Relaxed point defects in LiInSiTeSe3 (P1)

Each is one defect in a periodic cell, named by the atoms that it adds and removes. Nearby atoms may have rearranged, and its site needn't be the most stable one. Unless it was free, the lattice is the bulk crystal's, which may come from another functional.

In in place of one Se atom (In8Li7Se20Si7Te7, charge +4, atomic moments summing to 0.6 μB), loosely relaxed in r2SCAN+rVV10:
49
Lattice="-3.4399 -9.1405 5.1048 -9.4989 3.0499 5.1402 -5.9051 -0.08 -10.2527" pbc="T T T"
Se -7.219 -1.403 -8.699
Se -7.352 -4.222 -6.605
Se -10.778 -1.506 -6.459
Li -9.346 -3.224 -5.273
In -5.859 0.142 -5.035
In -12.137 0.16 -4.962
Te -7.889 -1.372 -3.789
Te -7.82 -7.6 -3.579
Te -13.893 -1.427 -3.551
Se -10.675 -4.463 -3.541
Se -10.598 1.62 -3.472
Si -9.343 -5.949 -2.467
Si -15.271 0.312 -2.421
Si -9.335 0.161 -2.295
In -5.995 -2.906 -1.983
Se -13.969 -4.586 -1.441
Se -10.721 -7.323 -1.288
Se -10.771 -1.31 -1.33
Se -7.786 1.437 -1.237
Se -13.84 1.542 -1.172
Se -8.012 -4.65 -1.065
In -15.605 -3.143 -0.068
Li -12.608 -6.162 0.021
Li -12.432 -0.072 0.162
In -9.481 -2.86 0.309
Li -6.407 0.059 0.339
Li -6.453 -6.192 0.424
Te -5.171 -3.825 0.92
In -2.431 -3.607 1.082
Se -14.019 -1.615 1.541
Te -11.19 -4.518 1.724
Se -7.992 -1.268 1.758
Te -10.929 1.612 1.875
Se -7.98 -7.724 2.02
Si -5.952 -8.491 2.427
Si -6.473 -2.629 2.76
Si -12.724 -2.982 2.972
Se -4.638 -7.127 3.552
Se -7.734 -4.293 3.642
Se -7.514 1.856 3.72
Se -11.227 -1.533 3.936
Se -14.161 -4.371 4.049
Li -9.492 -3.089 4.983
In -6.321 -5.808 5.19
In -12.555 -6.004 5.334
Te -7.888 -7.559 6.644
Se -10.867 -4.517 6.601
Si -9.489 -5.937 7.745
Li -12.898 -6.067 9.967

In in place of one Se atom (In8Li7Se20Si7Te7, charge -2, atomic moments summing to 0.6 μB), loosely relaxed in r2SCAN+rVV10:
49
Lattice="-3.4399 -9.1405 5.1048 -9.4989 3.0499 5.1402 -5.9051 -0.08 -10.2527" pbc="T T T"
Li -6.008 -0.201 -10.11
Se -7.468 -1.402 -8.42
Se -7.424 -4.325 -6.388
Se -10.884 -1.567 -6.412
Li -9.272 -3.087 -5.186
In -12.254 0.111 -4.958
In -5.931 0.149 -4.959
Te -7.812 -7.601 -3.609
Se -10.672 -4.575 -3.631
Te -7.713 -1.427 -3.566
Se -10.594 1.585 -3.582
Te -13.918 -1.391 -3.335
Si -9.309 -5.984 -2.449
Si -9.222 0.19 -2.391
Si -3.068 0.012 -2.287
Si -15.553 0.234 -2.279
Se -7.825 -4.628 -1.389
Se -10.638 -1.274 -1.361
Se -10.753 -7.338 -1.33
Se -14.139 -4.583 -1.251
Se -7.869 1.598 -1.265
Se -14.012 1.537 -1.218
Se -4.545 -1.135 -1.074
Li -12.495 -0.105 -0.07
Li -12.594 -6.148 -0.036
Li -6.204 -6.125 -0.031
In -2.876 -3.012 0.009
Li -6.315 0.166 0.036
In -9.296 -3.028 0.059
In -15.49 -2.889 0.241
Se -7.622 -1.531 1.397
Se -7.651 -7.626 1.513
Te -11.094 -4.484 1.489
Se -13.904 -1.35 1.525
Te -4.767 -4.476 1.65
Te -11.032 1.3 1.811
Si -6.352 -2.916 2.7
Si -12.396 -2.633 2.78
Se -13.972 -4.14 3.638
In -10.257 -1.095 3.625
Se -4.974 -7.734 3.815
Se -7.81 -4.298 3.819
Se -7.708 1.874 3.828
In -6.37 -6.001 5.187
In -12.899 -5.888 5.334
Li -9.331 -3.139 5.397
Se -11.041 -4.406 6.688
Te -8.165 -7.447 6.76
Si -9.714 -5.804 7.87

In in place of one Te atom (In8Li7Se21Si7Te6, charge +1), loosely relaxed in r2SCAN+rVV10:
49
Lattice="-3.4399 -9.1405 5.1048 -9.4989 3.0499 5.1402 -5.9051 -0.08 -10.2527" pbc="T T T"
Se -7.334 -1.383 -8.833
Se -7.228 -4.088 -6.359
Se -10.828 -1.562 -6.391
Li -9.247 -3.128 -5.097
In -12.102 0.148 -4.903
In -5.996 0.098 -4.918
In -7.619 -7.67 -3.718
Se -10.59 -4.777 -3.623
Te -13.945 -1.333 -3.554
Se -10.479 1.564 -3.475
Te -7.636 -1.551 -3.434
Si -15.438 0.342 -2.475
Si -9.437 -6.283 -2.345
Si -9.145 0.113 -2.325
Si -3.081 0.162 -2.343
Se -13.913 -4.397 -1.558
Se -13.967 1.879 -1.525
Se -7.926 -4.861 -1.332
Se -10.615 -1.318 -1.327
Se -4.488 -1.292 -1.287
Se -10.975 -7.487 -1.207
Se -7.756 1.519 -1.194
Se -16.831 -6.741 -0.615
Li -12.465 0.075 -0.237
Li -12.658 -6.01 0.005
In -9.266 -3.07 0.083
In -15.328 -2.897 0.091
Li -6.273 -0.087 0.067
Li -6.278 -6.106 0.153
In -3.12 -2.92 0.237
Se -13.797 -1.336 1.495
Se -7.834 -7.542 1.598
Se -7.698 -1.573 1.556
Te -10.972 1.644 1.602
Te -11.042 -4.498 1.652
Te -4.72 -4.526 1.816
Si -12.552 -2.796 2.711
Si -6.372 -2.922 2.827
Se -14.063 -4.206 3.757
Se -5.075 -7.675 3.929
Se -7.822 -4.312 3.909
Se -11.147 -1.489 3.931
Li -9.957 2.175 4.234
In -12.66 -5.893 5.229
Li -9.603 -3.032 5.208
In -6.523 -6.033 5.381
Se -11.128 -4.386 6.753
Te -8.348 -7.527 6.886
Si -9.655 -5.669 7.93

In in place of one Te atom (In8Li7Se21Si7Te6, charge +3), loosely relaxed in r2SCAN+rVV10:
49
Lattice="-3.4399 -9.1405 5.1048 -9.4989 3.0499 5.1402 -5.9051 -0.08 -10.2527" pbc="T T T"
Se -7.446 -1.406 -8.829
Se -7.446 -4.262 -6.479
Se -10.723 -1.718 -6.341
Li -9.218 -3.189 -4.897
In -12.029 -0.072 -4.875
In -5.883 0.142 -4.921
Se -10.489 1.571 -3.576
Te -14.069 -1.459 -3.487
Te -7.674 -1.391 -3.488
Se -11.025 -4.336 -3.419
Si -15.634 0.281 -2.469
Si -9.158 0.221 -2.275
Si -3.076 0.308 -2.331
Si -9.828 -5.529 -2.005
Se -10.611 -7.557 -1.693
Se -4.5 -1.203 -1.377
Se -14.072 1.568 -1.37
Se -7.968 -4.564 -1.335
Se -10.648 -1.163 -1.247
Se -7.734 1.614 -1.199
Se -14.208 -4.859 -0.954
In -14.742 -2.401 -0.719
Li -12.357 -6.411 -0.116
Li -6.339 -6.108 -0.001
Li -6.243 -0.034 0.04
In -3.18 -2.913 0.097
Li -12.425 0.144 0.056
In -9.262 -2.767 0.26
In -16.273 -5.35 1.545
Te -11.014 -4.492 1.525
Se -13.921 -1.392 1.489
Se -7.847 -7.416 1.576
Te -4.81 -4.525 1.635
Se -7.632 -1.395 1.693
Te -10.96 1.757 1.703
Si -12.575 -2.867 2.643
Si -6.349 -2.927 2.804
Se -14.021 -4.262 3.759
Se -7.858 -4.281 3.847
Se -11.178 -1.517 3.825
Se -5.069 -7.505 3.936
Se -7.609 1.873 4.249
Li -10.024 2.414 4.365
Li -9.715 -3.126 5.164
In -12.622 -5.87 5.31
In -6.592 -5.957 5.374
Te -8.207 -7.603 6.889
Se -11.072 -4.469 6.903
Si -9.752 -5.974 7.968

In in place of one Te atom (In8Li7Se21Si7Te6, charge -1), relaxed in r2SCAN+rVV10:
49
Lattice="-3.4399 -9.1405 5.1048 -9.4989 3.0499 5.1402 -5.9051 -0.08 -10.2527" pbc="T T T"
Se -7.354 -1.419 -8.786
Se -10.729 -1.585 -6.374
Se -7.255 -4.139 -6.282
Li -9.218 -3.161 -5.082
In -12.154 0.099 -4.982
In -6.071 0.19 -4.879
In -8.233 -8.191 -3.877
Se -10.604 -4.595 -3.512
Se -10.626 1.594 -3.49
Te -7.726 -1.465 -3.416
Te -13.913 -1.354 -3.436
Si -9.308 -6.182 -2.382
Si -3.005 0.209 -2.356
Si -15.488 0.291 -2.366
Si -9.269 0.173 -2.32
Se -14.097 -4.553 -1.353
Se -14.053 1.817 -1.358
Se -7.881 -4.679 -1.313
Se -4.419 -1.244 -1.309
Se -7.809 1.558 -1.254
Se -10.671 -1.233 -1.215
Se -10.922 -7.269 -1.095
Li -12.547 0.073 -0.074
Li -6.245 -0.009 -0.017
Li -6.327 -6.075 0.072
Li -12.677 -5.989 0.114
In -9.226 -2.986 0.122
In -3.077 -2.921 0.204
In -15.695 -3.14 0.48
Se -13.848 -1.399 1.525
Se -7.802 -7.51 1.612
Se -7.627 -1.469 1.557
Te -10.936 1.665 1.625
Te -4.749 -4.51 1.705
Te -11.015 -4.439 1.671
Si -12.539 -2.757 2.734
Si -6.298 -2.852 2.782
Se -7.535 1.687 3.595
Se -4.943 -7.6 3.826
Se -14.016 -4.184 3.801
Se -7.745 -4.233 3.87
Se -11.082 -1.473 3.928
Li -9.762 2.419 4.482
Li -9.523 -2.992 5.232
In -12.63 -5.86 5.258
In -6.311 -5.887 5.302
Te -8.086 -7.507 6.616
Se -10.984 -4.461 6.709
Si -9.556 -5.882 7.816

In in place of one Te atom (In8Li7Se21Si7Te6, charge +2, atomic moments summing to 0.5 μB), loosely relaxed in r2SCAN+rVV10:
49
Lattice="-3.4399 -9.1405 5.1048 -9.4989 3.0499 5.1402 -5.9051 -0.08 -10.2527" pbc="T T T"
Se -7.353 -1.394 -8.835
Se -7.288 -4.071 -6.381
Se -10.826 -1.551 -6.419
Se -13.413 2.339 -5.716
Li -9.255 -3.047 -5.096
In -12.088 0.106 -4.885
In -5.959 0.138 -4.898
Se -10.582 -4.741 -3.671
Te -7.612 -1.52 -3.459
Te -13.947 -1.359 -3.522
Se -10.457 1.559 -3.503
Si -15.449 0.335 -2.501
Si -9.413 -6.123 -2.33
Si -9.124 0.125 -2.326
Si -3.077 0.168 -2.343
Se -13.96 1.908 -1.564
Se -13.99 -4.421 -1.433
Se -10.604 -1.326 -1.363
Se -10.881 -7.49 -1.316
Se -7.868 -4.791 -1.339
Se -4.499 -1.276 -1.295
Se -7.737 1.532 -1.199
Li -12.455 0.047 -0.237
Li -12.616 -6.071 -0.03
Li -6.252 -6.113 0.148
In -9.269 -3.027 0.108
In -15.365 -2.801 0.083
Li -6.255 -0.064 0.091
In -3.147 -2.93 0.212
Se -7.82 -7.508 1.611
In -17.049 -4.892 1.568
Te -11.05 -4.499 1.625
Se -7.69 -1.557 1.568
Se -13.856 -1.327 1.556
Te -10.988 1.636 1.593
Te -4.719 -4.534 1.817
Si -12.569 -2.823 2.709
Si -6.371 -2.928 2.822
Se -14.084 -4.246 3.729
Se -5.064 -7.683 3.938
Se -7.83 -4.302 3.913
Se -11.165 -1.506 3.916
Li -9.985 2.146 4.221
In -12.666 -5.912 5.223
Li -9.627 -3.045 5.212
In -6.534 -6.043 5.351
Se -11.158 -4.393 6.771
Te -8.327 -7.505 6.926
Si -9.7 -5.68 7.947

In in place of one Te atom (In8Li7Se21Si7Te6, charge +4, atomic moments summing to 0.6 μB), loosely relaxed in r2SCAN+rVV10:
49
Lattice="-3.4399 -9.1405 5.1048 -9.4989 3.0499 5.1402 -5.9051 -0.08 -10.2527" pbc="T T T"
Se -7.453 -4.186 -6.487
Se -10.719 -1.802 -6.413
Se -13.508 1.831 -5.752
In -5.86 0.195 -4.957
Li -9.27 -3.199 -4.852
In -12.012 -0.214 -4.91
Se -10.284 1.44 -3.804
Te -14.112 -1.484 -3.507
Te -7.602 -1.413 -3.535
Se -11.131 -4.276 -3.339
Si -15.653 0.316 -2.52
Si -9.045 0.195 -2.281
Si -3.096 0.349 -2.301
Si -9.817 -5.466 -2.015
Se -10.466 -7.556 -1.834
Se -7.957 -4.485 -1.377
Se -14.031 1.589 -1.422
Se -4.526 -1.151 -1.344
Se -10.616 -1.108 -1.287
Se -7.686 1.643 -1.202
Se -14.439 -4.802 -0.665
In -14.73 -2.279 -0.743
Li -12.377 -6.349 -0.51
Li -6.384 -6.087 -0.074
In -3.221 -2.919 0.074
Li -12.366 0.175 0.079
In -9.281 -2.746 0.249
Li -6.224 0.01 0.159
Te -11.062 -4.513 1.416
Se -1.578 -1.308 1.393
Se -13.906 -1.332 1.483
Se -7.839 -7.382 1.56
Te -4.826 -4.571 1.587
In -15.792 -5.834 1.735
Se -7.658 -1.421 1.727
Te -10.964 1.772 1.764
Si -12.596 -2.879 2.568
Si -6.385 -3.005 2.777
Se -14.066 -4.305 3.699
Se -7.908 -4.32 3.847
Se -11.225 -1.586 3.832
Se -5.109 -7.461 3.985
Li -10.02 2.495 4.394
Li -9.778 -3.199 5.17
In -12.635 -5.905 5.319
In -6.636 -5.933 5.428
Se -11.159 -4.463 6.977
Te -8.232 -7.524 7.064
Si -9.847 -5.928 8.1

In in place of one Li atom (In8Li6Se21Si7Te7, charge +2), relaxed in r2SCAN+rVV10:
49
Lattice="-3.4399 -9.1405 5.1048 -9.4989 3.0499 5.1402 -5.9051 -0.08 -10.2527" pbc="T T T"
Se -7.38 -1.51 -8.677
Se -7.454 -4.287 -6.49
Se -10.792 -1.558 -6.406
In -9.266 -9.13 -5.065
Li -9.23 -3.073 -5.089
In -12.135 0.052 -4.871
In -5.937 0.107 -4.93
Se -10.668 -4.536 -3.554
Te -13.968 -1.499 -3.525
Te -7.673 -1.457 -3.475
Se -10.592 1.607 -3.512
Te -7.66 -7.514 -3.432
Si -2.999 0.114 -2.43
Si -9.234 0.163 -2.364
Si -9.374 -5.938 -2.332
Si -15.43 0.131 -2.35
Se -10.773 -7.429 -1.356
Se -14.158 -4.629 -1.281
Se -7.882 -4.601 -1.281
Se -10.677 -1.27 -1.334
Se -4.428 -1.221 -1.295
Se -14.007 1.536 -1.293
Se -7.782 1.542 -1.282
Li -12.573 -6.183 -0.011
Li -6.299 -6.088 0.038
In -3.079 -2.978 0.046
Li -12.47 -0.052 0.008
Li -6.273 -0.023 0.014
In -15.488 -2.847 0.061
In -9.309 -2.913 0.152
Se -7.745 -7.537 1.568
Te -11.043 -4.511 1.588
Se -13.947 -1.435 1.584
Se -7.694 -1.447 1.582
Te -10.901 1.585 1.64
Te -4.756 -4.464 1.65
Si -12.588 -2.896 2.707
Si -6.34 -2.853 2.75
Se -4.993 -7.542 3.782
Se -14.037 -4.27 3.808
Se -7.779 -4.301 3.786
Se -11.111 -1.528 3.786
Se -7.701 1.749 3.78
Li -9.616 -3.092 5.116
In -12.656 -5.949 5.231
In -6.456 -5.885 5.354
Se -11.1 -4.447 6.725
Te -8.172 -7.524 6.768
Si -9.711 -5.849 7.831

In in place of one Si atom (In8Li7Se21Si6Te7, charge -1), relaxed in r2SCAN+rVV10:
49
Lattice="-3.4399 -9.1405 5.1048 -9.4989 3.0499 5.1402 -5.9051 -0.08 -10.2527" pbc="T T T"
Se -7.349 -1.399 -8.634
Se -7.463 -4.285 -6.56
Se -10.784 -1.574 -6.416
Li -9.216 -3.103 -5.126
In -12.171 0.091 -4.957
In -5.95 0.144 -4.972
Te -7.785 -7.538 -3.662
Se -10.661 -4.529 -3.566
Se -10.532 1.561 -3.574
Te -7.662 -1.461 -3.501
Te -13.898 -1.427 -3.427
Si -9.292 -5.97 -2.436
Si -9.225 0.136 -2.36
Si -15.484 0.215 -2.376
Si -3.033 0.139 -2.341
Se -10.752 -7.39 -1.405
Se -14.156 -4.604 -1.286
Se -7.815 -4.624 -1.35
Se -10.655 -1.288 -1.299
Se -14.015 1.583 -1.298
Se -4.433 -1.257 -1.217
Se -7.83 1.511 -1.206
Li -12.52 -6.129 -0.04
Li -12.511 -0.027 -0.026
Li -6.249 -0.018 0.043
Li -6.367 -6.187 0.069
In -9.274 -3.012 0.124
In -15.546 -2.833 0.088
In -2.963 -2.905 0.202
Se -14.097 -1.258 1.46
Te -10.865 -4.687 1.571
Te -4.802 -4.467 1.596
Se -7.693 -1.473 1.552
Se -7.845 -7.551 1.653
Te -10.98 1.545 1.724
Si -6.339 -2.862 2.744
In -12.604 -2.907 2.752
Se -5 -7.606 3.814
Se -7.673 1.797 3.821
Se -14.267 -4.516 3.89
Se -7.773 -4.24 3.862
Se -10.94 -1.385 3.994
Li -9.504 3.036 5.113
Li -9.559 -3.013 5.25
In -12.757 -5.979 5.318
In -6.375 -5.925 5.27
Te -8.131 -7.495 6.733
Se -11.062 -4.508 6.695
Si -9.696 -5.896 7.869

One interstitial Li atom (In14Li15Se42Si14Te14, charge +1), relaxed in r2SCAN+rVV10:
99
Lattice="-12.5944 -6.149 -0.0106 9.4037 -9.1559 -5.1565 -3.6891 -2.9761 15.3766" pbc="T T T"
Se 1.719 -10.581 -3.558
Te -1.652 -13.661 -3.522
Te 4.734 -7.507 -3.483
Si -3.195 -12.036 -2.392
Si 3.06 -12.016 -2.392
Si 3.162 -5.893 -2.384
Se -4.628 -13.455 -1.33
Se -7.978 -10.675 -1.298
Se -1.735 -10.669 -1.303
Se 4.524 -10.658 -1.307
Se -4.528 -7.345 -1.324
Se 1.722 -7.318 -1.338
Se -1.628 -4.553 -1.291
Li -6.445 -12.237 -0.017
Li -0.186 -12.214 -0.021
Li -12.574 -6.15 -0.007
Li -0.078 -6.104 -0.004
In -3.234 -15.109 0.132
In -9.385 -9.018 0.147
In 3.107 -8.981 0.123
Li -6.342 -6.202 0.055
In -3.135 -9.005 0.151
In -2.984 -2.925 0.242
Se -1.623 -13.623 1.551
Te -4.906 -10.578 1.579
Te 1.349 -10.553 1.573
Te 7.608 -10.542 1.594
Se -7.81 -7.546 1.609
Se -1.536 -7.498 1.554
Se 4.699 -7.499 1.553
Te -4.821 -4.482 1.596
Te 1.453 -4.448 1.6
Se -1.412 -1.39 1.609
Si -6.44 -8.975 2.744
Si -0.181 -8.925 2.707
Si 6.047 -8.927 2.708
Si -0.069 -2.835 2.766
Se -5.092 -13.704 3.786
Se 1.194 -13.7 3.796
Se -7.879 -10.393 3.804
Se -1.636 -10.342 3.754
Se 4.615 -10.347 3.783
Se -4.975 -7.611 3.834
Se 1.279 -7.579 3.821
Se -7.778 -4.282 3.815
Se -1.521 -4.25 3.811
Se -11.215 -7.621 3.858
Li -3.585 -15.308 4.989
Li -9.673 -9.171 5.135
Li -3.426 -9.142 5.125
Li 2.81 -9.132 5.116
Li -3.329 -3.04 5.143
In -0.205 -11.982 5.166
In -6.489 -12.054 5.255
In -6.37 -5.934 5.272
In -0.131 -5.917 5.263
Te -2.066 -13.55 6.522
Se -4.963 -16.655 6.647
Te -8.223 -13.65 6.71
Se -11.117 -10.594 6.684
Se -4.873 -10.572 6.681
Se 1.343 -10.543 6.688
Te -8.119 -7.517 6.723
Te -1.873 -7.494 6.722
Se -4.773 -4.453 6.705
Si -9.769 -12.029 7.831
Si 2.7 -11.975 7.82
Si -9.668 -5.901 7.839
Si -3.535 -11.978 7.862
Si -3.419 -5.882 7.854
Se -4.964 -13.413 8.901
Se -8.299 -10.666 8.922
Se -11.109 -7.316 8.908
Se -4.853 -7.318 8.901
Se 1.381 -7.275 8.923
Se 1.295 -13.365 9.033
Se -2.062 -10.643 8.959
Se 4.137 -10.63 8.954
Se -1.98 -4.518 8.981
Li -6.761 -12.183 10.244
Li -6.617 -6.056 10.198
Li -0.518 -12.093 10.335
In -9.741 -9.019 10.317
Li -0.417 -6.05 10.254
In -3.615 -15.024 10.442
In -3.464 -8.944 10.392
In 2.769 -8.917 10.394
In -3.394 -2.839 10.396
Se -8.072 -7.527 11.713
Se -8.213 -13.587 11.799
Te -5.226 -10.514 11.848
Se -1.87 -7.453 11.81
Te -11.451 -10.548 11.856
Te -5.138 -4.432 11.87
Si -13.005 -8.916 12.948
Si -6.763 -8.921 13.014
Li -9.688 -6.039 13.114
Se -14.43 -10.309 14.045
Se -11.583 -7.585 14.194

Si in place of one In atom (In13Li14Se42Si15Te14, charge +1), relaxed in r2SCAN+rVV10:
98
Lattice="-12.5944 -6.149 -0.0106 9.4037 -9.1559 -5.1565 -3.6891 -2.9761 15.3766" pbc="T T T"
Li 9.35 -9.167 -5.076
Se 1.566 -10.796 -3.76
Te -1.521 -13.474 -3.72
Te 4.716 -7.512 -3.51
Si 2.968 -12.182 -2.475
Si -3.109 -11.927 -2.449
Si 3.135 -5.901 -2.416
Se -4.485 -13.462 -1.488
Se 4.35 -10.677 -1.479
Se -4.475 -7.356 -1.373
Se 1.678 -7.338 -1.396
Se -8.013 -10.681 -1.322
Se -1.665 -10.623 -1.293
Se -1.606 -4.568 -1.29
Li -6.373 -12.267 -0.172
Li -6.364 -6.182 -0.124
Li -0.18 -12.224 0.009
Li -0.08 -6.123 -0.001
In -3.208 -15.123 0.089
In -9.402 -9.011 0.136
In -3.119 -8.985 0.149
In 3.061 -8.987 0.081
In -3.059 -2.932 0.138
Se 4.734 -7.499 1.43
Se -1.651 -13.625 1.546
Te -4.887 -10.601 1.529
Te 7.57 -10.535 1.496
Se -7.759 -7.551 1.54
Te -4.832 -4.562 1.538
Te 1.345 -10.559 1.592
Se -1.533 -7.5 1.584
Te 1.446 -4.456 1.59
Se -1.494 -1.441 1.6
Si -6.421 -8.998 2.702
Si -0.193 -8.938 2.742
Si 6.037 -8.918 2.651
Si -0.097 -2.845 2.733
Se 4.594 -10.309 3.742
Se -5.112 -13.701 3.761
Se 1.171 -13.694 3.795
Se -7.87 -10.398 3.778
Se -1.636 -10.351 3.811
Se -4.968 -7.666 3.849
Se -11.209 -7.598 3.762
Se 1.276 -7.582 3.836
Se -7.852 -4.384 3.808
Se -1.526 -4.249 3.819
Li -3.574 -15.238 5.034
Li -3.42 -2.999 5.017
Li -9.695 -9.165 5.09
Li 2.826 -9.106 5.145
In -6.522 -12.078 5.244
In -0.212 -12.004 5.234
Li -3.477 -9.215 5.218
In -6.373 -5.984 5.277
In -0.134 -5.917 5.275
Se -5.073 -16.578 6.642
Te -1.95 -13.652 6.644
Se -11.129 -10.573 6.684
Se 1.362 -10.525 6.693
Te -8.16 -7.526 6.723
Te -1.888 -7.483 6.723
Se -4.78 -4.446 6.653
Te -8.232 -13.614 6.789
Se -4.912 -10.703 6.801
Si -3.423 -5.849 7.842
Si -3.426 -12.06 7.863
Si -9.799 -11.978 7.886
Si 2.711 -11.951 7.857
Si -9.695 -5.897 7.854
Se 1.278 -13.383 8.913
Se -11.146 -7.309 8.913
Se -4.869 -7.273 8.889
Se -8.359 -10.612 9.004
Se -2.03 -10.644 8.951
Se 4.161 -10.587 8.975
Se 1.352 -7.209 8.998
Se -1.984 -4.476 8.966
Se -4.802 -13.542 9.076
Li -6.764 -12.166 10.202
Li -6.661 -6.054 10.238
Si -3.584 -15.036 10.348
Li -0.501 -12.165 10.261
In -3.467 -8.927 10.336
In -9.735 -8.899 10.422
In 2.763 -8.898 10.405
Li -0.396 -5.923 10.368
In -3.437 -2.814 10.363
Se -8.201 -13.533 11.783
Te -5.221 -10.507 11.787
Se -8.104 -7.44 11.829
Se -1.877 -7.45 11.775
Te -5.148 -4.395 11.858
Te -11.477 -10.365 12.033
Si -6.743 -8.889 12.952
Si -13.185 -8.822 13.022
Se -14.532 -10.309 14.082
Se -11.782 -7.405 14.254
